Relaxed point defects in Ni2Si (Pnma)

Each is one defect in a periodic cell, named by the atoms that it adds and removes. Nearby atoms may have rearranged, and its site needn't be the most stable one. Unless it was free, the lattice is the bulk crystal's, which may come from another functional.

One Ni vacancy (Ni47Si24), relaxed in r2SCAN:
71
Lattice="0 -7.396 7.0058 4.9349 11.094 0 0 22.1879 0" pbc="T T T"
Ni 1.623 6.474 0.417
Ni 1.659 10.175 0.42
Ni 1.667 13.86 0.428
Ni 1.629 17.566 0.429
Ni 1.583 21.282 0.426
Ni 1.581 24.937 0.422
Si 3.967 10.233 0.812
Si 3.974 13.797 0.812
Si 3.909 17.565 0.803
Si 3.863 21.269 0.808
Si 3.857 24.955 0.811
Si 3.901 28.662 0.806
Ni 0.21 4.61 1.449
Ni 0.211 8.335 1.435
Ni 0.21 12.016 1.436
Ni 0.21 15.701 1.429
Ni 0.205 19.428 1.446
Ni 2.735 12.017 2.008
Ni 2.674 4.609 2.069
Ni 2.674 8.3 2.067
Ni 2.679 15.734 2.061
Ni 2.676 19.429 2.063
Ni 2.641 23.112 2.079
Si 1.387 2.764 2.689
Si 1.424 6.462 2.7
Si 1.456 10.172 2.699
Si 1.463 13.86 2.701
Si 1.437 17.575 2.708
Si 1.391 21.273 2.694
Ni 4.103 6.467 3.087
Ni 4.064 10.151 3.09
Ni 4.064 13.883 3.092
Ni 4.094 17.572 3.091
Ni 4.112 21.273 3.081
Ni 4.12 24.948 3.08
Ni 0.792 0.925 3.897
Ni 0.826 4.619 3.933
Ni 0.841 8.319 3.923
Ni 0.869 12.016 3.916
Ni 0.864 15.715 3.911
Ni 0.836 19.418 3.929
Si 3.517 4.61 4.288
Si 3.499 8.301 4.322
Si 3.471 12.015 4.281
Si 3.484 15.732 4.322
Si 3.503 19.428 4.305
Si 3.525 23.114 4.312
Ni 2.248 2.76 4.922
Ni 2.252 6.456 4.94
Ni 2.254 21.283 4.931
Ni 2.255 10.154 4.959
Ni 2.256 13.865 4.963
Ni 2.259 17.587 4.955
Ni 4.724 6.456 5.578
Ni 4.729 10.167 5.555
Ni 4.722 13.872 5.572
Ni 4.721 17.567 5.593
Ni 4.726 21.267 5.573
Ni 4.722 24.964 5.577
Si 1.033 -2.776 6.21
Si 1.039 0.933 6.2
Si 1.025 4.623 6.217
Si 1.055 8.313 6.21
Si 1.045 12.018 6.208
Si 0.999 15.713 6.207
Ni 3.308 0.94 6.598
Ni 3.302 4.617 6.559
Ni 3.328 8.304 6.606
Ni 3.321 12.011 6.578
Ni 3.269 15.714 6.603
Ni 3.304 19.424 6.588
